Relaxed point defects in Cu2HgGeS4 (Pmn21)

Each is one defect in a periodic cell, named by the atoms that it adds and removes. Nearby atoms may have rearranged, and its site needn't be the most stable one. Unless it was free, the lattice is the bulk crystal's, which may come from another functional.

Cu in place of one Hg atom (Cu41Ge20Hg19S80, charge -1), relaxed in r2SCAN:
160
Lattice="15.4084 0 0 7.7042 -6.544 -12.6311 7.7042 13.0879 -6.3155" pbc="T T T"
S 17.168 5.541 -18.059
S 21.334 5.528 -18.066
S 24.884 5.533 -18.067
S 29.049 5.535 -18.063
Ge 19.255 2.129 -15.76
Ge 26.964 2.132 -15.762
Hg 15.405 2.28 -15.822
Hg 23.109 2.291 -15.819
Cu 21.166 5.445 -15.782
Cu 13.503 5.525 -15.768
Cu 17.317 5.523 -15.76
Cu 25.053 5.454 -15.786
S 19.23 4.329 -15.218
S 26.99 4.331 -15.223
S 13.504 7.685 -14.981
S 17.316 7.682 -14.979
S 13.324 1.027 -14.91
S 17.489 1.024 -14.91
S 21.033 1.033 -14.909
S 25.19 1.033 -14.909
S 20.978 7.561 -14.898
S 25.245 7.568 -14.9
S 15.402 -1.899 -14.847
S 23.111 -1.912 -14.798
S 15.406 4.645 -14.841
S 23.111 4.671 -14.846
Hg 11.559 4.29 -12.672
Hg 19.239 4.29 -12.666
Cu 13.495 7.67 -12.696
Cu 17.319 7.671 -12.695
Cu 9.546 -5.394 -12.594
Cu 13.482 -5.417 -12.607
Cu 17.347 -5.418 -12.607
Cu 21.281 -5.396 -12.593
Hg 11.505 -2.28 -12.626
Hg 19.299 -2.279 -12.626
Ge 15.404 -2.112 -12.598
Cu 9.636 1.117 -12.629
Cu 13.497 1.119 -12.631
Cu 17.348 1.114 -12.629
Cu 21.206 1.121 -12.631
Ge 15.405 4.441 -12.597
Ge 23.111 4.447 -12.601
Cu 21.177 7.66 -12.615
Cu 25.051 7.654 -12.618
Ge 23.11 -2.165 -12.536
S 15.419 2.246 -12.054
S 23.122 2.257 -12.054
S 23.114 8.785 -12.066
S 15.413 -4.3 -12.037
S 15.407 8.79 -12.042
S 7.709 -4.274 -11.791
S 13.626 -1.019 -11.765
S 17.183 -1.019 -11.763
S 13.636 5.544 -11.753
S 17.171 5.55 -11.752
S 11.539 -4.659 -11.682
S 19.287 -4.659 -11.683
S 9.463 -0.995 -11.735
S 21.351 -0.997 -11.739
S 11.564 1.907 -11.687
S 19.273 1.905 -11.686
S 21.333 5.527 -11.746
S 24.886 5.529 -11.744
S 11.577 8.444 -11.703
S 19.238 8.442 -11.7
Cu 7.71 -4.252 -9.461
Hg 15.404 -4.336 -9.464
Cu 9.597 -1.166 -9.454
Cu 21.246 -1.165 -9.458
Cu 13.476 -1.123 -9.485
Cu 17.329 -1.129 -9.485
Hg 7.701 2.24 -9.499
Hg 15.406 2.257 -9.504
Cu 9.633 5.439 -9.458
Cu 21.18 5.445 -9.462
Cu 13.481 5.454 -9.468
Cu 17.33 5.451 -9.465
Ge 11.562 8.656 -9.457
Ge 19.247 8.654 -9.454
Hg 15.407 8.836 -9.526
Hg 23.11 8.819 -9.516
Ge 11.474 -4.448 -9.433
Ge 19.345 -4.443 -9.433
Ge 11.544 2.1 -9.439
Ge 19.271 2.098 -9.437
S 11.558 -2.246 -8.908
S 19.265 -2.24 -8.915
S 11.556 4.299 -8.896
S 19.254 4.298 -8.897
S 11.559 10.848 -8.907
S 19.257 10.847 -8.905
S 7.712 -2.109 -8.592
S 9.778 0.988 -8.589
S 13.322 1.01 -8.591
S 17.493 1.008 -8.592
S 21.04 0.985 -8.589
S 9.784 7.57 -8.598
S 13.331 7.574 -8.586
S 17.48 7.572 -8.58
S 21.028 7.571 -8.598
S 15.404 -1.912 -8.541
S 7.7 4.638 -8.533
S 15.404 4.643 -8.526
S 15.408 11.202 -8.527
S 23.113 11.194 -8.537
Hg 11.525 -2.259 -6.367
Hg 19.275 -2.258 -6.375
Ge 7.7 -2.124 -6.354
Hg 11.527 10.848 -6.355
Hg 19.272 10.843 -6.354
Ge 15.404 -2.107 -6.295
Cu 5.792 1.11 -6.306
Cu 9.636 1.107 -6.303
Cu 13.492 1.115 -6.305
Cu 17.344 1.113 -6.305
Hg 11.561 4.274 -6.347
Hg 19.242 4.274 -6.347
Ge 7.702 4.436 -6.284
Ge 15.405 4.432 -6.278
Cu 17.336 7.643 -6.298
Cu 9.642 7.653 -6.318
Cu 13.493 7.651 -6.31
Cu 21.201 7.661 -6.322
Ge 7.702 10.981 -6.288
Ge 15.405 10.984 -6.284
S 7.712 2.245 -5.732
S 15.415 2.241 -5.731
S 7.714 8.787 -5.743
S 15.413 8.791 -5.736
S 5.943 -1.026 -5.451
S 9.457 -1.024 -5.447
S 13.628 -1.024 -5.442
S 17.182 -1.021 -5.443
S 11.563 1.898 -5.359
S 19.269 1.897 -5.36
S 5.926 5.529 -5.436
S 9.477 5.529 -5.43
S 13.637 5.526 -5.418
S 17.174 5.523 -5.411
S 11.564 8.456 -5.374
S 19.266 8.452 -5.375
Cu 5.78 -1.105 -3.17
Cu 9.631 -1.106 -3.17
Cu 13.477 -1.102 -3.16
Cu 17.338 -1.099 -3.166
Hg 7.701 2.252 -3.175
Hg 15.404 2.278 -3.173
Cu 5.771 5.442 -3.153
Ge 3.839 2.113 -3.11
Ge 11.566 2.115 -3.109
Cu 9.631 5.434 -3.144
Cu 13.492 5.436 -3.124
Cu 17.328 5.43 -3.118
S 3.852 4.304 -2.562
S 11.556 4.306 -2.563
S 5.615 1.013 -2.267
S 9.791 1.015 -2.269
S 2.068 1.02 -2.249
S 13.336 1.018 -2.247
